Relaxed structures from a DFT study of these cases, among others:
- a bilayer of WSSe (S-W-Se from the bottom) on WSSe (Se-W-S from the bottom) in AbA BaB stacking; sites lettered from the bottom, anions in capitals
- a bilayer of WSSe (S-W-Se from the bottom) on WSSe (Se-W-S from the bottom) in AbA CbC stacking; sites lettered from the bottom, anions in capitals
- a bilayer of WSSe (S-W-Se from the bottom) on WSSe (Se-W-S from the bottom) midway between AbA BaB and AbA CbC stacking; sites lettered from the bottom, anions in capitals
- a bilayer of WSSe (S-W-Se from the bottom) on WSSe (Se-W-S from the bottom) in AbA AcA stacking; sites lettered from the bottom, anions in capitals
- a bilayer of WSSe (S-W-Se from the bottom) on WSSe (Se-W-S from the bottom) sliding from AbA BaB to AbA CbC stacking; sites lettered from the bottom, anions in capitals
- a bilayer of WSSe (S-W-Se from the bottom) on WSSe (Se-W-S from the bottom) with its upper layer shifted 1/6 of the cell's long diagonal from AbA AcA stacking; sites lettered from the bottom, anions in capitals
- a bilayer of WSSe (S-W-Se from the bottom) on WSSe (Se-W-S from the bottom) with its upper layer shifted 5/12 of the cell's long diagonal from AbA AcA stacking; sites lettered from the bottom, anions in capitals
- a bilayer of WSSe (S-W-Se from the bottom) on WSSe (Se-W-S from the bottom) with its upper layer shifted 7/12 of the cell's long diagonal from AbA AcA stacking; sites lettered from the bottom, anions in capitals

They can include metastable forms, forms that only their symmetry keeps from distorting, and reference structures, such as a clean host or a free molecule. Many lattices were held, and may come from another functional.

A free-standing sheet (2 S, 2 Se and 2 W atoms), relaxed in r2SCAN+rVV10:
6
Lattice="2.803 -1.6183 0 2.803 1.6183 0 0 0 24" pbc="T T F"
Se 0 0 6.923
W 1.869 0 8.623
S 0 0 10.155
S 0 0 13.845
W 3.737 0 15.377
Se 0 0 17.077

A free-standing sheet (2 S, 2 Se and 2 W atoms), relaxed in r2SCAN+rVV10 with the layers' lateral shift held:
6
Lattice="2.803 -1.6183 0 2.803 1.6183 0 0 0 24" pbc="T T F"
Se 0.002 0 7.047
W 1.869 0 8.748
S 5.604 0 10.28
S 0.937 0 13.72
W 4.672 0 15.252
Se 0.932 0 16.953

A free-standing sheet (2 S, 2 Se and 2 W atoms), relaxed in r2SCAN+rVV10:
6
Lattice="2.803 -1.6183 0 2.803 1.6183 0 0 0 24" pbc="T T F"
Se 0 0 7.207
W 1.869 0 8.907
S 0 0 10.44
S 1.869 0 13.56
W 0 0 15.093
Se 1.869 0 16.793

A free-standing sheet (2 S, 2 Se and 2 W atoms), relaxed in r2SCAN+rVV10 with the layers' lateral shift held:
6
Lattice="2.803 -1.6183 0 2.803 1.6183 0 0 0 24" pbc="T T F"
Se 5.605 0 7.184
W 1.869 0 8.884
S 0.001 0 10.416
S 2.335 0 13.584
W 0.467 0 15.116
Se 2.337 0 16.816

A free-standing sheet (2 S, 2 Se and 2 W atoms), relaxed in r2SCAN+rVV10 with the layers' lateral shift held:
6
Lattice="2.803 -1.6183 0 2.803 1.6183 0 0 0 24" pbc="T T F"
Se 5.606 0 7.152
W 1.869 0 8.853
S 0 0 10.384
S 2.803 0 13.616
W 0.934 0 15.147
Se 2.804 0 16.848

A free-standing sheet (2 S, 2 Se and 2 W atoms), relaxed in r2SCAN+rVV10 with the layers' lateral shift held:
6
Lattice="2.803 -1.6183 0 2.803 1.6183 0 0 0 24" pbc="T T F"
Se 0.001 0 7.171
W 1.869 0 8.871
S 5.605 0 10.403
S 3.271 0 13.597
W 1.401 0 15.129
Se 3.27 0 16.829

A free-standing sheet (2 S, 2 Se and 2 W atoms), relaxed in r2SCAN+rVV10:
6
Lattice="2.803 -1.6183 0 2.803 1.6183 0 0 0 24" pbc="T T F"
Se 0 0 7.196
W 1.869 0 8.897
S 0 0 10.428
S 3.737 0 13.572
W 1.869 0 15.103
Se 3.737 0 16.804

A free-standing sheet (2 S, 2 Se and 2 W atoms), relaxed in r2SCAN+rVV10 with the layers' lateral shift held:
6
Lattice="2.803 -1.6183 0 2.803 1.6183 0 0 0 24" pbc="T T F"
Se 5.604 0 7.041
W 1.869 0 8.741
S 0.002 0 10.273
S 4.67 0 13.727
W 2.803 0 15.259
Se 4.674 0 16.959

A free-standing sheet (2 S, 2 Se and 2 W atoms), relaxed in rev-vdW-DF2:
6
Lattice="2.8004 -1.6168 0 2.8004 1.6168 0 0 0 24" pbc="T T F"
Se 0 0 6.934
W 1.867 0 8.654
S 0 0 10.2
S 0 0 13.8
W 3.734 0 15.346
Se 0 0 17.066

A free-standing sheet (2 S, 2 Se and 2 W atoms), relaxed in rev-vdW-DF2 with the layers' lateral shift held:
6
Lattice="2.8004 -1.6168 0 2.8004 1.6168 0 0 0 24" pbc="T T F"
Se 0.003 0 7.052
W 1.867 0 8.771
S 5.598 0 10.317
S 0.936 0 13.683
W 4.667 0 15.229
Se 0.931 0 16.948

A free-standing sheet (2 S, 2 Se and 2 W atoms), relaxed in rev-vdW-DF2:
6
Lattice="2.8004 -1.6168 0 2.8004 1.6168 0 0 0 24" pbc="T T F"
Se 0 0 7.212
W 1.867 0 8.932
S 0 0 10.478
S 1.867 0 13.522
W 0 0 15.068
Se 1.867 0 16.788

A free-standing sheet (2 S, 2 Se and 2 W atoms), relaxed in rev-vdW-DF2 with the layers' lateral shift held:
6
Lattice="2.8004 -1.6168 0 2.8004 1.6168 0 0 0 24" pbc="T T F"
Se 5.599 0 7.185
W 1.867 0 8.905
S 0.001 0 10.451
S 2.332 0 13.549
W 0.466 0 15.095
Se 2.335 0 16.815

A free-standing sheet (2 S, 2 Se and 2 W atoms), relaxed in rev-vdW-DF2 with the layers' lateral shift held:
6
Lattice="2.8004 -1.6168 0 2.8004 1.6168 0 0 0 24" pbc="T T F"
Se 5.6 0 7.159
W 1.867 0 8.879
S 0 0 10.425
S 2.8 0 13.575
W 0.933 0 15.121
Se 2.801 0 16.841

A free-standing sheet (2 S, 2 Se and 2 W atoms), relaxed in rev-vdW-DF2 with the layers' lateral shift held:
6
Lattice="2.8004 -1.6168 0 2.8004 1.6168 0 0 0 24" pbc="T T F"
Se 0.001 0 7.176
W 1.867 0 8.897
S 5.6 0 10.442
S 3.268 0 13.558
W 1.4 0 15.103
Se 3.266 0 16.824

A free-standing sheet (2 S, 2 Se and 2 W atoms), relaxed in rev-vdW-DF2:
6
Lattice="2.8004 -1.6168 0 2.8004 1.6168 0 0 0 24" pbc="T T F"
Se 0 0 7.207
W 1.867 0 8.927
S 0 0 10.472
S 3.734 0 13.528
W 1.867 0 15.073
Se 3.734 0 16.793

A free-standing sheet (2 S, 2 Se and 2 W atoms), relaxed in rev-vdW-DF2 with the layers' lateral shift held:
6
Lattice="2.8004 -1.6168 0 2.8004 1.6168 0 0 0 24" pbc="T T F"
Se 5.599 0 7.043
W 1.867 0 8.763
S 0.002 0 10.309
S 4.665 0 13.691
W 2.8 0 15.237
Se 4.669 0 16.957

A free-standing sheet (2 S, 2 Se and 2 W atoms), relaxed in optB86b-vdW:
6
Lattice="2.7986 -1.6158 0 2.7986 1.6158 0 0 0 24" pbc="T T F"
Se 0 0 6.93
W 1.866 0 8.65
S 0 0 10.197
S 0 0 13.803
W 3.731 0 15.35
Se 0 0 17.07

A free-standing sheet (2 S, 2 Se and 2 W atoms), relaxed in optB86b-vdW with the layers' lateral shift held:
6
Lattice="2.7986 -1.6158 0 2.7986 1.6158 0 0 0 24" pbc="T T F"
Se 0.003 0 7.043
W 1.866 0 8.763
S 5.595 0 10.31
S 0.935 0 13.69
W 4.664 0 15.237
Se 0.93 0 16.957

A free-standing sheet (2 S, 2 Se and 2 W atoms), relaxed in optB86b-vdW:
6
Lattice="2.7986 -1.6158 0 2.7986 1.6158 0 0 0 24" pbc="T T F"
Se 0 0 7.202
W 1.866 0 8.923
S 0 0 10.47
S 1.866 0 13.53
W 0 0 15.077
Se 1.866 0 16.798

A free-standing sheet (2 S, 2 Se and 2 W atoms), relaxed in optB86b-vdW with the layers' lateral shift held:
6
Lattice="2.7986 -1.6158 0 2.7986 1.6158 0 0 0 24" pbc="T T F"
Se 5.596 0 7.176
W 1.866 0 8.896
S 0.001 0 10.443
S 2.331 0 13.557
W 0.466 0 15.104
Se 2.334 0 16.824

A free-standing sheet (2 S, 2 Se and 2 W atoms), relaxed in optB86b-vdW with the layers' lateral shift held:
6
Lattice="2.7986 -1.6158 0 2.7986 1.6158 0 0 0 24" pbc="T T F"
Se 0 0 7.148
W 1.866 0 8.868
S 0 0 10.415
S 2.798 0 13.585
W 0.933 0 15.132
Se 2.799 0 16.852

A free-standing sheet (2 S, 2 Se and 2 W atoms), relaxed in optB86b-vdW with the layers' lateral shift held:
6
Lattice="2.7986 -1.6158 0 2.7986 1.6158 0 0 0 24" pbc="T T F"
Se 0 0 7.165
W 1.866 0 8.886
S 0 0 10.432
S 3.265 0 13.568
W 1.399 0 15.114
Se 3.265 0 16.835

A free-standing sheet (2 S, 2 Se and 2 W atoms), relaxed in optB86b-vdW:
6
Lattice="2.7986 -1.6158 0 2.7986 1.6158 0 0 0 24" pbc="T T F"
Se 0 0 7.193
W 1.866 0 8.914
S 0 0 10.46
S 3.731 0 13.54
W 1.866 0 15.086
Se 3.731 0 16.807

A free-standing sheet (2 S, 2 Se and 2 W atoms), relaxed in optB86b-vdW with the layers' lateral shift held:
6
Lattice="2.7986 -1.6158 0 2.7986 1.6158 0 0 0 24" pbc="T T F"
Se 5.595 0 7.035
W 1.866 0 8.755
S 0.002 0 10.302
S 4.662 0 13.698
W 2.799 0 15.245
Se 4.666 0 16.965

A free-standing sheet (1 S, 1 Se and 1 W atoms), relaxed in optB86b-vdW:
3
Lattice="2.7986 -1.6158 0 2.7986 1.6158 0 0 0 24" pbc="T T F"
S 0 0 10.367
W 1.866 0 11.913
Se 0 0 13.633

A free-standing sheet (2 S, 2 Se and 2 W atoms), relaxed in LDA:
6
Lattice="2.7634 -1.5954 0 2.7634 1.5954 0 0 0 24" pbc="T T F"
Se 0 0 6.962
W 1.842 0 8.666
S 0 0 10.198
S 0 0 13.802
W 3.685 0 15.334
Se 0 0 17.038

A free-standing sheet (2 S, 2 Se and 2 W atoms), relaxed in LDA with the layers' lateral shift held:
6
Lattice="2.7634 -1.5954 0 2.7634 1.5954 0 0 0 24" pbc="T T F"
Se 0.002 0 7.097
W 1.842 0 8.801
S 5.525 0 10.333
S 0.923 0 13.667
W 4.606 0 15.199
Se 0.919 0 16.903

A free-standing sheet (2 S, 2 Se and 2 W atoms), relaxed in LDA:
6
Lattice="2.7634 -1.5954 0 2.7634 1.5954 0 0 0 24" pbc="T T F"
Se 0 0 7.294
W 1.842 0 8.998
S 0 0 10.531
S 1.842 0 13.469
W 0 0 15.002
Se 1.842 0 16.706

A free-standing sheet (2 S, 2 Se and 2 W atoms), relaxed in LDA with the layers' lateral shift held:
6
Lattice="2.7634 -1.5954 0 2.7634 1.5954 0 0 0 24" pbc="T T F"
Se 5.525 0 7.262
W 1.843 0 8.966
S 0.001 0 10.499
S 2.302 0 13.501
W 0.46 0 15.034
Se 2.304 0 16.738

A free-standing sheet (2 S, 2 Se and 2 W atoms), relaxed in LDA with the layers' lateral shift held:
6
Lattice="2.7634 -1.5954 0 2.7634 1.5954 0 0 0 24" pbc="T T F"
Se 5.526 0 7.228
W 1.843 0 8.933
S 0.001 0 10.465
S 2.763 0 13.535
W 0.921 0 15.067
Se 2.764 0 16.772

A free-standing sheet (2 S, 2 Se and 2 W atoms), relaxed in LDA with the layers' lateral shift held:
6
Lattice="2.7634 -1.5954 0 2.7634 1.5954 0 0 0 24" pbc="T T F"
Se 0 0 7.243
W 1.843 0 8.948
S 0 0 10.479
S 3.224 0 13.521
W 1.381 0 15.052
Se 3.224 0 16.757

A free-standing sheet (2 S, 2 Se and 2 W atoms), relaxed in LDA:
6
Lattice="2.7634 -1.5954 0 2.7634 1.5954 0 0 0 24" pbc="T T F"
Se 0 0 7.282
W 1.842 0 8.987
S 0 0 10.518
S 3.685 0 13.482
W 1.842 0 15.013
Se 3.685 0 16.718

A free-standing sheet (2 S, 2 Se and 2 W atoms), relaxed in LDA with the layers' lateral shift held:
6
Lattice="2.7634 -1.5954 0 2.7634 1.5954 0 0 0 24" pbc="T T F"
Se 5.526 0 7.082
W 1.842 0 8.786
S 0.001 0 10.317
S 4.604 0 13.683
W 2.763 0 15.214
Se 4.607 0 16.918

A free-standing sheet (1 S, 1 Se and 1 W atoms), relaxed in LDA:
3
Lattice="2.7634 -1.5954 0 2.7634 1.5954 0 0 0 24" pbc="T T F"
S 0 0 10.382
W 1.842 0 11.913
Se 0 0 13.618

A free-standing sheet (2 S, 2 Se and 2 W atoms), relaxed in r2SCAN+rVV10 with the layers' lateral shift held:
6
Lattice="2.803 -1.6183 0 2.803 1.6183 0 0 0 24" pbc="T T F"
Se 2.803 1.616 7.112
W 1.869 0 8.812
S 2.803 -1.615 10.344
S 2.803 0.402 13.656
W 0.934 0.405 15.188
Se 2.803 0.407 16.888
